Relaxed crystal structures

Np3Pd2As2Te (R-3m), relaxed in PBE:
{"group": "R-3m", "cell": {"a": 4.374, "c": 33.923}, "sites": [["Np", "3a", 0, 0, 0], ["Np", "6c", 0, 0, 0.1092], ["Te", "3b", 0, 0, 0.5], ["Pd", "6c", 0, 0, 0.3873], ["As", "6c", 0, 0, 0.2754]]}

Np3Pd2BiAs2 (R-3m), relaxed in PBE:
{"group": "R-3m", "cell": {"a": 4.395, "c": 34.059}, "sites": [["Np", "3a", 0, 0, 0], ["Np", "6c", 0, 0, 0.1081], ["Bi", "3b", 0, 0, 0.5], ["Pd", "6c", 0, 0, 0.3896], ["As", "6c", 0, 0, 0.2784]]}
